Relaxed structures from a DFT study of these cases:
- an N dangling bond (backed by two Si) with added F near the interface of Si4O5N2 on Si(001)
- an N dangling bond (backed by two Si) near the interface of Si4O5N2 on Si(001)

They can include metastable forms and reference structures, such as a clean host or a free molecule. Learned potentials proposed many of the starting structures, and made any amorphous part.

A periodic cell (FH6N22O54Si154, net moment 1 μB), relaxed in r2SCAN:
237
Lattice="11.5491 0 0 0 11.5491 0 -0.5436 -0.5228 28.8671" pbc="T T T"
O 10.898 7.293 0.137
O 0.389 11.345 0.312
O 3.298 11.321 0.339
Si 10.292 11.408 0.488
Si 2.187 3.551 0.644
Si 9.287 3.835 0.558
O 5.133 6.017 0.595
Si 4.563 7.532 0.648
Si 4.944 11.246 0.614
Si 5.182 3.272 0.812
Si 9.459 7.441 0.982
Si 2.263 7.585 1.012
Si 1.839 11.347 1.125
Si 9.554 1.782 1.809
O 5.544 8.066 1.84
Si 5.462 5.225 2.032
Si 1.789 5.521 2.025
Si 9.545 9.569 1.958
Si 5.483 1.452 2.134
Si 1.831 1.827 2.24
Si 9.376 5.513 2.219
Si 5.529 9.657 2.286
Si 1.813 9.415 2.386
Si 7.579 1.716 3.263
Si 11.345 1.855 3.411
Si 7.387 5.598 3.409
Si 11.397 5.553 3.424
Si 7.612 9.648 3.39
Si 3.645 5.552 3.506
Si 11.33 9.455 3.514
Si 3.695 1.718 3.629
Si 3.684 9.563 3.742
Si 7.494 3.648 4.736
Si 7.495 7.604 4.703
Si 7.58 -0.07 4.822
Si 11.354 7.495 4.813
Si 11.358 11.445 4.792
Si 3.696 3.681 4.92
Si 11.373 3.7 4.863
Si 3.698 7.507 4.876
Si 3.642 11.443 5.059
Si 9.404 7.533 6.135
Si 9.471 -0.104 6.2
Si 1.743 3.681 6.238
Si 5.642 3.671 6.219
Si 9.411 3.7 6.167
Si 1.734 7.534 6.186
Si 5.639 7.556 6.186
Si 5.658 11.429 6.23
Si 1.666 -0.113 6.26
Si 9.42 5.632 7.541
Si 1.712 9.473 7.541
Si 9.444 9.478 7.514
Si 1.725 1.783 7.622
Si 5.627 1.771 7.606
Si 9.453 1.796 7.58
Si 1.746 5.629 7.578
Si 5.647 5.627 7.555
Si 5.619 9.482 7.558
Si 3.68 1.758 8.934
Si 3.698 5.638 8.918
Si 7.535 5.637 8.949
Si 11.356 5.64 8.925
Si 3.652 9.498 8.879
Si 7.539 9.493 8.917
Si 11.358 9.489 8.907
Si 7.539 1.767 8.959
Si 11.364 1.785 8.966
Si -0.168 -0.158 10.315
Si 3.661 -0.165 10.294
Si 7.528 -0.156 10.329
Si -0.168 3.708 10.295
Si 3.686 3.689 10.27
Si 7.528 3.699 10.286
Si -0.168 7.59 10.276
Si 3.664 7.597 10.261
Si 7.535 7.585 10.286
Si 1.771 3.674 11.648
Si 5.602 3.704 11.64
Si 9.45 3.668 11.625
Si 9.469 7.615 11.635
Si 5.589 7.663 11.619
Si 1.764 -0.167 11.7
Si 5.568 -0.158 11.673
Si 9.465 -0.152 11.688
Si 1.752 7.569 11.664
Si 9.501 5.633 12.864
Si 5.531 5.709 12.873
Si 5.566 1.773 13.014
Si 9.461 1.776 13.043
Si 1.763 5.603 12.978
Si 1.752 1.767 13.062
Si 1.811 9.465 13.096
Si 5.616 9.524 13.12
Si 9.461 9.497 13.083
Si 7.527 5.793 14.059
Si -0.195 5.471 14.293
Si 3.686 5.704 14.348
Si -0.18 1.719 14.45
Si 7.5 1.734 14.364
Si 3.679 1.833 14.441
Si -0.146 9.413 14.424
Si 7.563 9.634 14.519
Si 3.719 9.463 14.55
Si 7.319 3.861 15.273
Si -0.088 7.38 15.606
Si 7.534 7.566 15.607
Si -0.165 -0.232 15.805
Si 3.751 -0.081 15.807
Si -0.242 3.624 15.846
Si 3.606 3.823 15.764
Si 3.704 7.494 15.932
Si 7.65 0.008 16.036
Si 9.065 3.845 16.738
Si 5.63 4.46 16.808
Si 9.49 7.074 16.807
Si 1.767 0.181 17.017
H 1.731 1.68 16.995
Si 5.769 6.819 16.954
Si 1.71 4.394 17.119
Si 1.679 6.926 17.106
Si 5.616 0.011 17.283
N 9.247 5.413 17.391
Si 9.699 -0.079 17.485
O 8.305 2.754 17.765
O 5.487 10.162 18.157
O 6.072 3.982 18.348
N 5.654 1.381 18.407
O 1.376 7.795 18.427
O 9.487 10.167 18.424
O 10.219 1.087 18.534
O 6.273 6.972 18.505
N 9.78 7.569 18.45
Si 6.909 2.61 18.614
O 1.995 3.674 18.566
Si 9.655 5.934 18.96
O 3.476 8.694 19.175
Si 1.85 -0.11 19.342
Si 9.414 8.895 19.44
Si 4.466 9.922 19.437
N 3.586 -0.119 19.539
O 11.023 5.242 19.462
Si 4.538 1.3 19.774
N 1.036 1.43 19.922
Si 7.118 7.045 19.891
Si 1.995 8.324 19.947
Si 10.862 1.284 20.04
Si 1.901 2.963 20.035
N 7.817 8.628 20.012
N 1.168 9.997 20.003
O 7.416 2.299 20.108
N 8.424 5.867 20.123
N 3.473 2.478 20.571
O 1.311 6.85 20.633
O 5.41 9.666 20.733
O 7.556 -0.336 20.775
Si 0.381 5.554 20.796
O 10.383 9.005 20.774
O 10.577 -0.035 20.911
O 10.136 2.469 20.891
H 6.111 6.845 20.934
O 1.234 4.136 20.997
Si 7.001 9.712 21.036
Si 7.052 1.146 21.22
Si -0.078 10.183 21.151
N 5.374 1.13 21.324
F 2.667 8.566 21.431
Si 8.964 5.584 21.73
N 10.69 5.79 22.02
H 2.925 0.445 22.075
Si 3.879 1.557 22.058
O 8.57 4.097 22.234
Si 9.242 2.629 22.258
O 8 1.59 22.451
O 8.062 6.639 22.572
O 7.281 9.238 22.58
O 0.52 10.373 22.663
Si 7.201 7.789 23.303
O 5.616 7.399 23.37
O 3.941 2.009 23.63
O 10.166 2.418 23.558
H 1.509 5.145 23.638
Si 10.928 6.143 23.689
O 10.734 7.741 24.008
Si 1 10.862 24.144
H 7.05 4.372 24.327
N 0.829 5.463 24.316
O 2.506 -0.097 24.378
O 3.199 8.058 24.359
O 9.647 5.516 24.488
O 0.052 0.525 24.644
Si 4.682 7.496 24.683
Si 3.567 1.018 24.902
Si 10.485 1.643 24.931
N 7.81 7.733 24.913
N 0.856 9.45 25.11
N 7.093 4.933 25.167
Si 8.365 6.073 25.307
Si 10.876 8.73 25.289
O 4.905 0.262 25.425
O 4.581 6.01 25.377
O 9.766 9.896 25.417
O 9.198 0.909 25.598
Si 2.171 8.48 25.555
N 5.357 8.609 25.818
O 10.991 2.756 25.98
Si 1.328 5.545 25.962
Si 7.04 8.818 26.024
N 7.259 10.541 26.024
O 3.02 1.938 26.123
Si 5.717 5.133 26.16
Si 8.891 11.001 26.226
O 1.818 7.059 26.265
O 2.457 4.462 26.402
Si 5.924 -0.089 26.647
O 10.856 7.879 26.666
O 2.932 9.377 26.661
N 5.083 3.659 26.79
N 8.837 6.137 26.942
Si 3.386 3.275 26.995
N -0.022 5.238 26.993
Si 4.431 9.098 27.161
O 6.486 1.286 27.307
Si -0.413 3.6 27.333
O 6.266 6.018 27.422
Si 10.431 6.495 27.396
O 7.431 8.371 27.548
O 9.222 10.994 27.827
Si 6.067 2.742 27.916
Si 7.6 6.785 27.937
N 5.085 10.534 27.878
O 0.699 2.825 28.209
O 4.364 7.896 28.228
O 9.872 3.582 28.312
O 7.41 3.44 28.489
H 1.184 7.313 28.533
N 3.176 2.972 28.723

A periodic cell (FH6N22O54Si154, net moment 1 μB), relaxed in r2SCAN:
237
Lattice="11.5491 0 0 0 11.5491 0 -0.5436 -0.5228 28.8671" pbc="T T T"
O 10.931 7.266 0.2
O 3.29 11.331 0.347
O 0.368 11.36 0.33
Si 10.272 11.438 0.53
Si 2.229 3.544 0.628
Si 9.308 3.84 0.599
O 5.181 6.016 0.608
Si 4.596 7.525 0.65
Si 4.937 11.251 0.609
Si 5.239 3.28 0.818
Si 9.465 7.436 0.979
Si 2.289 7.576 0.991
Si 1.827 11.351 1.125
Si 9.553 1.795 1.859
O 5.55 8.069 1.86
Si 1.798 5.517 2.01
Si 9.534 9.567 1.96
Si 5.496 1.452 2.14
Si 5.485 5.229 2.051
Si 1.836 1.834 2.239
Si 9.361 5.526 2.245
Si 5.523 9.661 2.293
Si 1.809 9.401 2.369
Si 7.578 1.717 3.287
Si 11.358 1.866 3.426
Si 7.386 5.605 3.441
Si 11.402 5.556 3.415
Si 7.607 9.653 3.396
Si 3.644 5.55 3.499
Si 11.327 9.454 3.503
Si 3.7 1.721 3.624
Si 3.67 9.563 3.736
Si 7.49 7.615 4.716
Si 7.578 -0.073 4.833
Si 7.489 3.649 4.752
Si 11.354 7.496 4.808
Si 11.363 11.442 4.786
Si 3.693 3.683 4.918
Si 11.377 3.714 4.868
Si 3.693 7.505 4.872
Si 3.637 11.442 5.052
Si 9.404 7.534 6.134
Si 9.476 -0.108 6.196
Si 1.743 3.684 6.24
Si 5.634 3.67 6.223
Si 9.412 3.701 6.168
Si 1.73 7.534 6.184
Si 5.63 7.557 6.188
Si 5.65 11.423 6.226
Si 1.663 -0.114 6.256
Si 9.414 5.632 7.54
Si 1.708 9.473 7.537
Si 9.443 9.478 7.511
Si 1.718 1.782 7.615
Si 5.614 1.765 7.597
Si 9.452 1.793 7.572
Si 1.74 5.63 7.579
Si 5.635 5.627 7.555
Si 5.608 9.481 7.557
Si 3.671 1.753 8.925
Si 7.53 1.758 8.938
Si 3.69 5.637 8.919
Si 7.526 5.634 8.945
Si 11.347 5.636 8.924
Si 3.642 9.497 8.876
Si 7.533 9.491 8.907
Si 11.352 9.487 8.903
Si 11.358 1.78 8.96
Si -0.179 -0.159 10.31
Si 3.65 -0.166 10.287
Si 7.518 -0.156 10.315
Si -0.181 3.7 10.291
Si 3.675 3.68 10.261
Si 7.513 3.683 10.266
Si -0.179 7.589 10.27
Si 3.652 7.597 10.257
Si 7.524 7.585 10.275
Si 9.427 3.645 11.609
Si 1.761 3.662 11.636
Si 5.593 3.688 11.624
Si 9.455 7.612 11.625
Si 5.579 7.666 11.608
Si 1.753 -0.168 11.691
Si 5.559 -0.156 11.66
Si 9.449 -0.151 11.677
Si 1.739 7.566 11.656
Si 9.468 5.615 12.83
Si 5.532 5.698 12.839
Si 5.553 1.764 13.014
Si 1.746 5.593 12.957
Si 1.735 1.76 13.06
Si 9.437 1.764 13.05
Si 1.793 9.465 13.082
Si 5.609 9.529 13.107
Si 9.438 9.501 13.069
Si 7.51 5.782 14.044
Si -0.23 5.434 14.239
Si 3.69 5.679 14.299
Si -0.195 1.712 14.448
Si 7.474 1.722 14.379
Si 3.662 1.82 14.439
Si -0.168 9.425 14.4
Si 3.708 9.469 14.524
Si 7.548 9.631 14.515
Si 7.31 3.858 15.272
Si -0.15 7.358 15.508
Si 7.526 7.557 15.592
Si 3.596 3.822 15.742
Si -0.194 -0.235 15.814
Si 3.723 -0.093 15.816
Si -0.273 3.624 15.836
Si 3.738 7.477 15.856
Si 7.616 -0.011 16.06
Si 9.046 3.859 16.743
Si 5.614 4.451 16.796
Si 9.477 7.08 16.795
Si 1.673 6.926 16.897
Si 1.736 0.176 17.033
H 1.713 1.675 17.012
Si 5.777 6.805 16.954
Si 1.692 4.396 17.078
Si 5.569 -0.032 17.312
N 9.24 5.427 17.399
Si 9.678 -0.05 17.499
O 8.285 2.752 17.759
O 1.362 8.024 18.084
O 5.356 10.116 18.192
O 6.035 3.957 18.334
N 5.636 1.352 18.421
N 9.771 7.608 18.429
O 10.225 1.113 18.543
O 1.997 3.685 18.525
O 6.28 6.972 18.503
O 9.473 10.205 18.45
Si 6.89 2.599 18.606
Si 9.665 5.969 18.959
Si 1.831 -0.047 19.375
O 11.097 5.361 19.401
Si 9.385 8.916 19.438
O 3.4 8.673 19.511
Si 4.416 9.937 19.538
N 3.552 -0.102 19.601
Si 1.782 8.398 19.607
Si 4.528 1.322 19.795
N 1.032 1.491 19.948
Si 7.125 7.04 19.902
Si 1.913 3.046 20.028
N 7.791 8.648 20.012
Si 10.854 1.323 20.055
O 7.398 2.316 20.102
N 8.451 5.888 20.129
N 1.174 10 20.053
O 1.335 7.053 20.435
N 3.475 2.524 20.568
O 7.543 -0.305 20.771
Si 0.407 5.701 20.765
O 10.37 9.023 20.769
O 5.402 9.697 20.793
O 10.591 -0.016 20.907
O 10.131 2.497 20.908
O 1.316 4.305 20.932
H 6.101 6.832 20.924
Si 7.008 9.739 21.059
Si 7.045 1.178 21.23
Si -0.105 10.19 21.2
N 5.362 1.157 21.338
Si 9.013 5.632 21.761
N 10.716 5.876 21.956
H 2.897 0.527 22.092
Si 3.877 1.617 22.077
O 8.581 4.141 22.239
Si 9.241 2.675 22.284
O 7.992 1.632 22.452
O 8.064 6.705 22.526
O 7.318 9.292 22.594
O 0.532 10.413 22.682
F 0.978 7.149 22.971
O 5.642 7.463 23.348
Si 7.235 7.832 23.311
O 3.962 2.052 23.646
O 10.158 2.428 23.577
Si -0.368 6.324 23.617
H 1.595 5.176 23.784
O 10.608 7.798 24.21
Si 0.99 10.898 24.188
H 7.172 4.38 24.322
O 9.748 5.591 24.349
O 3.259 8.104 24.344
O 2.495 -0.037 24.383
N 0.789 5.211 24.406
O 0.031 0.551 24.684
Si 4.731 7.518 24.68
Si 3.575 1.056 24.915
N 7.83 7.758 24.91
Si 10.462 1.678 24.966
N 0.881 9.487 25.14
N 7.206 4.959 25.151
Si 8.511 6.102 25.237
O 4.668 6.02 25.348
O 4.9 0.271 25.426
Si 10.903 8.778 25.429
Si 2.191 8.475 25.523
O 9.165 0.945 25.615
O 9.803 9.949 25.578
N 5.39 8.622 25.83
O 10.929 2.778 26.041
Si 1.336 5.501 25.977
Si 7.074 8.833 26.024
N 7.261 10.561 26.04
O 3.055 1.982 26.137
Si 5.815 5.147 26.128
O 1.82 7.042 26.177
Si 8.872 11.057 26.29
O 2.534 4.52 26.491
Si 5.917 -0.086 26.651
O 2.946 9.332 26.675
N 5.152 3.68 26.783
O 10.965 7.968 26.839
N 8.938 6.19 26.9
Si 3.452 3.31 27.01
N 0.032 5.251 27.076
Si 4.45 9.086 27.164
O 6.483 1.282 27.319
Si -0.387 3.619 27.381
O 6.342 6.02 27.409
Si 10.508 6.532 27.446
O 7.48 8.389 27.547
O 9.155 -0.443 27.9
Si 6.117 2.756 27.909
Si 7.678 6.798 27.89
N 5.078 10.536 27.883
O 0.76 2.806 28.184
O 4.415 7.888 28.239
O 9.965 3.611 28.448
O 7.487 3.422 28.455
H 1.234 7.309 28.504
N 3.235 2.974 28.738

A periodic cell (FH6N22O54Si154, charge -1), relaxed in r2SCAN:
237
Lattice="11.5491 0 0 0 11.5491 0 -0.5436 -0.5228 28.8671" pbc="T T T"
O 10.899 7.295 0.136
O 0.391 11.345 0.301
O 3.298 11.32 0.327
Si 10.295 11.407 0.49
Si 2.187 3.552 0.648
Si 9.289 3.833 0.561
O 5.133 6.019 0.591
Si 4.56 7.532 0.648
Si 4.942 11.244 0.618
Si 5.183 3.274 0.817
Si 9.461 7.443 0.987
Si 2.262 7.585 1.016
Si 1.84 11.348 1.121
Si 9.556 1.781 1.806
O 5.542 8.066 1.837
Si 5.462 5.228 2.032
Si 1.789 5.521 2.021
Si 9.549 9.571 1.956
Si 5.48 1.451 2.13
Si 1.833 1.824 2.232
Si 9.377 5.512 2.217
Si 5.529 9.658 2.281
Si 1.814 9.421 2.382
Si 7.579 1.716 3.26
Si 11.347 1.854 3.41
Si 7.387 5.599 3.408
Si 11.398 5.554 3.425
Si 7.612 9.647 3.387
Si 3.645 5.556 3.506
Si 11.333 9.453 3.514
Si 3.694 1.72 3.63
Si 3.687 9.566 3.74
Si 7.494 3.647 4.733
Si 7.495 7.604 4.702
Si 7.58 -0.07 4.818
Si 11.352 7.495 4.811
Si 11.359 11.446 4.786
Si 3.697 3.682 4.916
Si 11.374 3.699 4.858
Si 3.697 7.511 4.873
Si 3.64 11.447 5.055
Si 9.404 7.532 6.136
Si 9.473 -0.106 6.197
Si 1.743 3.681 6.237
Si 5.643 3.671 6.218
Si 9.412 3.7 6.165
Si 1.733 7.534 6.185
Si 5.639 7.556 6.185
Si 5.657 11.428 6.228
Si 1.665 -0.113 6.257
Si 9.419 5.631 7.542
Si 1.708 9.474 7.537
Si 9.443 9.478 7.514
Si 1.724 1.783 7.618
Si 5.628 1.769 7.603
Si 9.453 1.794 7.578
Si 1.746 5.63 7.577
Si 5.649 5.627 7.555
Si 5.618 9.481 7.557
Si 3.68 1.758 8.931
Si 3.698 5.636 8.918
Si 11.357 5.638 8.927
Si 3.648 9.497 8.875
Si 7.539 9.492 8.918
Si 11.358 9.487 8.908
Si 7.539 1.767 8.959
Si 11.365 1.785 8.967
Si 7.535 5.636 8.952
Si -0.17 -0.159 10.318
Si 3.659 -0.167 10.29
Si 7.528 -0.158 10.332
Si -0.169 3.707 10.299
Si 3.687 3.686 10.271
Si 7.528 3.697 10.29
Si -0.169 7.591 10.28
Si 3.663 7.599 10.26
Si 7.535 7.585 10.289
Si 1.773 3.672 11.647
Si 5.601 3.703 11.642
Si 9.45 3.669 11.629
Si 9.469 7.612 11.639
Si 5.585 7.664 11.618
Si 1.766 -0.168 11.699
Si 5.564 -0.158 11.671
Si 9.465 -0.151 11.693
Si 1.752 7.565 11.665
Si 9.499 5.633 12.873
Si 5.535 5.711 12.875
Si 5.566 1.769 13.016
Si 1.761 5.598 12.983
Si 1.75 1.765 13.065
Si 9.459 1.778 13.05
Si 1.81 9.464 13.097
Si 5.616 9.524 13.122
Si 9.46 9.496 13.089
Si 7.524 5.795 14.059
Si -0.194 5.468 14.294
Si 3.688 5.701 14.344
Si 7.495 1.737 14.362
Si 3.68 1.833 14.44
Si -0.143 9.41 14.423
Si -0.178 1.72 14.45
Si 3.719 9.459 14.549
Si 7.56 9.632 14.52
Si 7.326 3.862 15.278
Si -0.092 7.379 15.611
Si 7.535 7.565 15.615
Si -0.168 -0.233 15.807
Si 3.752 -0.082 15.806
Si 3.608 3.824 15.768
Si -0.248 3.622 15.855
Si 3.704 7.488 15.933
Si 7.65 0.009 16.037
Si 9.066 3.847 16.736
Si 5.632 4.458 16.806
Si 9.489 7.076 16.805
Si 1.767 0.179 17.012
H 1.737 1.678 17.003
Si 5.768 6.816 16.952
Si 1.709 4.393 17.113
Si 1.68 6.923 17.102
Si 5.618 0.01 17.279
N 9.244 5.416 17.396
Si 9.696 -0.079 17.479
O 8.307 2.755 17.772
O 5.489 10.164 18.162
N 5.656 1.38 18.41
O 6.07 3.981 18.352
O 1.38 7.787 18.431
O 9.485 10.171 18.429
O 10.218 1.084 18.535
O 6.265 6.973 18.509
N 9.782 7.57 18.454
Si 6.91 2.612 18.612
O 1.993 3.679 18.569
Si 9.655 5.935 18.957
O 3.477 8.697 19.18
Si 1.849 -0.111 19.335
Si 9.414 8.896 19.438
Si 4.467 9.925 19.437
N 3.585 -0.118 19.544
O 11.02 5.24 19.468
Si 4.539 1.301 19.771
N 1.036 1.43 19.922
Si 7.117 7.045 19.888
Si 1.994 8.323 19.945
Si 10.862 1.284 20.036
Si 1.899 2.964 20.032
N 7.817 8.628 20.014
N 1.168 9.997 20.003
O 7.414 2.302 20.11
N 8.424 5.868 20.124
N 3.472 2.479 20.571
O 1.31 6.849 20.64
O 5.409 9.669 20.736
O 7.556 -0.336 20.78
Si 0.38 5.552 20.797
O 10.38 9.008 20.777
O 10.579 -0.032 20.916
O 10.136 2.468 20.891
H 6.116 6.847 20.937
O 1.234 4.134 21.001
Si 7 9.712 21.036
Si -0.078 10.184 21.149
Si 7.05 1.147 21.218
N 5.372 1.13 21.326
F 2.663 8.565 21.432
Si 8.964 5.584 21.728
N 10.689 5.789 22.023
H 2.922 0.446 22.075
Si 3.877 1.557 22.055
O 8.571 4.098 22.236
Si 9.241 2.628 22.255
O 7.998 1.591 22.451
O 8.063 6.637 22.576
O 7.28 9.237 22.581
O 0.52 10.373 22.663
Si 7.201 7.789 23.303
O 5.616 7.398 23.37
O 3.939 2.01 23.628
O 10.165 2.416 23.557
H 1.51 5.153 23.636
Si 10.927 6.143 23.689
O 10.733 7.742 24.008
Si 1 10.862 24.143
H 7.052 4.372 24.328
N 0.829 5.465 24.316
O 2.505 -0.095 24.379
O 3.2 8.056 24.357
O 9.648 5.517 24.491
O 0.052 0.525 24.644
Si 4.683 7.496 24.684
Si 3.568 1.021 24.902
Si 10.485 1.643 24.931
N 7.81 7.734 24.913
N 0.857 9.45 25.108
N 7.094 4.934 25.168
Si 8.365 6.074 25.309
Si 10.876 8.73 25.289
O 4.905 0.263 25.422
O 4.582 6.01 25.376
O 9.767 9.897 25.416
O 9.199 0.908 25.598
Si 2.172 8.48 25.553
N 5.356 8.61 25.817
O 10.992 2.757 25.978
Si 1.329 5.545 25.963
Si 7.039 8.819 26.024
N 7.259 10.542 26.021
O 3.022 1.941 26.122
Si 5.718 5.132 26.163
Si 8.89 11 26.229
O 1.819 7.059 26.263
O 2.459 4.463 26.397
Si 5.922 -0.089 26.648
O 10.857 7.878 26.664
O 2.934 9.379 26.656
N 5.084 3.659 26.79
N 8.838 6.139 26.942
Si 3.387 3.276 27
N -0.022 5.238 26.991
Si 4.431 9.099 27.163
O 6.485 1.288 27.304
Si -0.411 3.599 27.335
O 6.268 6.021 27.42
Si 10.432 6.495 27.398
O 7.431 8.372 27.546
O 9.221 10.992 27.826
Si 6.066 2.743 27.921
Si 7.602 6.787 27.942
N 5.085 10.534 27.877
O 0.704 2.826 28.205
O 4.361 7.892 28.223
O 9.872 3.582 28.31
O 7.414 3.439 28.483
H 1.187 7.31 28.534
N 3.178 2.975 28.722

A periodic cell (FH6N22O54Si154, charge -1), relaxed in r2SCAN:
237
Lattice="11.5491 0 0 0 11.5491 0 -0.5436 -0.5228 28.8671" pbc="T T T"
O 10.93 7.267 0.198
O 3.289 11.328 0.329
O 0.37 11.36 0.315
Si 10.277 11.435 0.534
Si 2.23 3.546 0.636
Si 9.31 3.837 0.605
O 5.179 6.018 0.602
Si 4.933 11.245 0.614
Si 4.591 7.525 0.652
Si 5.238 3.282 0.828
Si 9.467 7.437 0.986
Si 2.285 7.578 0.996
Si 1.829 11.35 1.12
Si 9.557 1.792 1.854
O 5.545 8.065 1.862
Si 5.483 5.231 2.049
Si 1.798 5.518 2.004
Si 9.54 9.568 1.958
Si 5.491 1.448 2.132
Si 1.84 1.828 2.228
Si 9.361 5.524 2.243
Si 5.522 9.662 2.285
Si 1.812 9.411 2.363
Si 7.576 1.717 3.282
Si 11.362 1.864 3.424
Si 7.384 5.608 3.439
Si 11.403 5.559 3.416
Si 7.607 9.651 3.389
Si 3.645 5.558 3.499
Si 11.333 9.45 3.505
Si 3.699 1.723 3.624
Si 3.675 9.566 3.734
Si 7.489 3.648 4.745
Si 7.489 7.616 4.713
Si 7.577 -0.073 4.826
Si 11.352 7.496 4.807
Si 11.364 11.443 4.779
Si 3.694 3.685 4.911
Si 11.378 3.712 4.862
Si 3.691 7.512 4.868
Si 3.635 11.447 5.047
Si 9.404 7.533 6.135
Si 9.477 -0.109 6.191
Si 1.744 3.686 6.237
Si 5.634 3.672 6.22
Si 9.412 3.701 6.164
Si 1.73 7.534 6.184
Si 5.629 7.558 6.187
Si 5.649 11.422 6.222
Si 1.663 11.435 6.253
Si 9.412 5.631 7.54
Si 1.703 9.475 7.534
Si 9.441 9.479 7.51
Si 1.717 1.782 7.611
Si 5.616 1.765 7.593
Si 9.451 1.792 7.568
Si 1.74 5.631 7.579
Si 5.639 5.628 7.554
Si 5.607 9.482 7.555
Si 3.671 1.754 8.922
Si 7.53 1.759 8.937
Si 3.69 5.636 8.919
Si 7.526 5.633 8.947
Si 11.348 5.634 8.925
Si 3.639 9.497 8.874
Si 7.532 9.492 8.907
Si 11.352 9.487 8.904
Si 11.358 1.781 8.958
Si -0.181 -0.159 10.312
Si 3.649 -0.166 10.285
Si 7.517 -0.156 10.317
Si -0.183 3.698 10.293
Si 3.677 3.679 10.261
Si 7.514 3.681 10.269
Si -0.181 7.589 10.272
Si 3.652 7.599 10.256
Si 7.525 7.586 10.277
Si 9.426 3.645 11.613
Si 1.762 3.661 11.636
Si 5.593 3.687 11.626
Si 9.454 7.611 11.628
Si 5.577 7.666 11.607
Si 1.754 -0.167 11.69
Si 5.557 -0.155 11.659
Si 9.448 -0.15 11.681
Si 1.739 7.564 11.655
Si 9.467 5.614 12.835
Si 5.536 5.699 12.841
Si 5.553 1.761 13.017
Si 1.746 5.59 12.961
Si 1.734 1.76 13.063
Si 9.436 1.765 13.056
Si 1.792 9.465 13.082
Si 5.609 9.53 13.108
Si 9.438 9.5 13.073
Si 7.509 5.783 14.045
Si -0.229 5.433 14.239
Si 3.692 5.677 14.297
Si -0.195 1.714 14.449
Si 7.471 1.723 14.38
Si 3.662 1.821 14.439
Si -0.167 9.424 14.4
Si 3.707 9.467 14.523
Si 7.546 9.631 14.516
Si 7.313 3.859 15.276
Si -0.152 7.358 15.51
Si 7.526 7.557 15.597
Si 3.597 3.823 15.745
Si -0.196 -0.235 15.816
Si 3.723 -0.094 15.816
Si -0.276 3.623 15.842
Si 3.738 7.475 15.856
Si 7.615 -0.011 16.062
Si 9.046 3.86 16.742
Si 5.613 4.45 16.796
Si 9.477 7.082 16.794
Si 1.674 6.924 16.894
Si 1.736 0.176 17.03
H 1.716 1.675 17.02
Si 5.777 6.803 16.953
Si 1.691 4.395 17.076
Si 5.57 -0.033 17.31
N 9.238 5.429 17.403
Si 9.675 -0.05 17.495
O 8.287 2.753 17.765
O 1.365 8.023 18.085
O 5.356 10.116 18.196
O 6.032 3.957 18.339
N 5.636 1.35 18.424
N 9.773 7.608 18.433
O 10.224 1.111 18.546
O 1.996 3.688 18.528
O 6.276 6.973 18.506
O 9.473 10.207 18.456
Si 6.89 2.6 18.606
Si 9.665 5.97 18.957
Si 1.83 -0.047 19.37
O 11.095 5.359 19.405
Si 9.385 8.916 19.438
O 3.4 8.674 19.518
Si 4.416 9.938 19.539
N 3.55 -0.101 19.605
Si 1.782 8.398 19.605
Si 4.528 1.322 19.794
N 1.032 1.491 19.95
Si 7.125 7.04 19.901
Si 1.912 3.047 20.028
N 7.791 8.649 20.013
Si 10.854 1.322 20.055
O 7.395 2.317 20.104
N 8.451 5.889 20.131
N 1.173 10 20.052
O 1.334 7.054 20.436
N 3.474 2.524 20.57
O 7.542 -0.305 20.774
Si 0.407 5.701 20.766
O 10.369 9.024 20.772
O 5.402 9.697 20.796
O 10.592 -0.015 20.912
O 10.131 2.497 20.91
O 1.316 4.305 20.936
H 6.104 6.832 20.926
Si 7.008 9.739 21.059
Si 7.043 1.178 21.23
Si -0.105 10.191 21.2
N 5.361 1.156 21.34
Si 9.013 5.633 21.761
N 10.715 5.877 21.957
H 2.896 0.525 22.093
Si 3.875 1.615 22.077
O 8.582 4.142 22.24
Si 9.24 2.674 22.286
O 7.99 1.633 22.453
O 8.064 6.705 22.526
O 7.317 9.291 22.595
O 0.535 10.414 22.681
F 0.978 7.149 22.97
O 5.643 7.462 23.348
Si 7.235 7.832 23.313
O 3.96 2.052 23.645
O 10.156 2.426 23.579
Si -0.369 6.325 23.619
H 1.594 5.181 23.784
O 10.608 7.802 24.205
Si 0.991 10.898 24.189
H 7.172 4.382 24.322
O 9.747 5.594 24.35
O 3.26 8.101 24.341
O 2.495 -0.035 24.383
N 0.788 5.212 24.405
O 0.031 0.551 24.681
Si 4.732 7.516 24.682
Si 3.577 1.057 24.918
N 7.83 7.759 24.91
Si 10.463 1.678 24.97
N 0.882 9.486 25.138
N 7.207 4.959 25.151
Si 8.51 6.103 25.241
O 4.67 6.017 25.347
O 4.902 0.272 25.424
Si 10.903 8.778 25.427
Si 2.193 8.474 25.522
O 9.167 0.942 25.616
O 9.804 9.95 25.575
N 5.39 8.62 25.829
O 10.932 2.778 26.041
Si 1.335 5.498 25.978
Si 7.073 8.834 26.026
N 7.26 10.561 26.037
O 3.056 1.985 26.137
Si 5.816 5.144 26.133
O 1.82 7.04 26.172
Si 8.872 11.055 26.294
O 2.535 4.519 26.484
Si 5.915 -0.087 26.654
O 2.948 9.332 26.668
N 5.153 3.679 26.785
O 10.966 7.965 26.834
N 8.939 6.191 26.901
Si 3.452 3.311 27.019
N 0.031 5.249 27.074
Si 4.451 9.085 27.167
O 6.48 1.283 27.317
Si -0.385 3.617 27.386
O 6.345 6.022 27.407
Si 10.509 6.53 27.448
O 7.482 8.389 27.546
O 9.154 -0.449 27.901
Si 6.116 2.756 27.918
Si 7.68 6.798 27.897
N 5.079 10.534 27.881
O 0.765 2.807 28.183
O 4.412 7.882 28.234
O 9.964 3.61 28.445
O 7.491 3.419 28.452
H 1.234 7.308 28.507
N 3.236 2.978 28.738
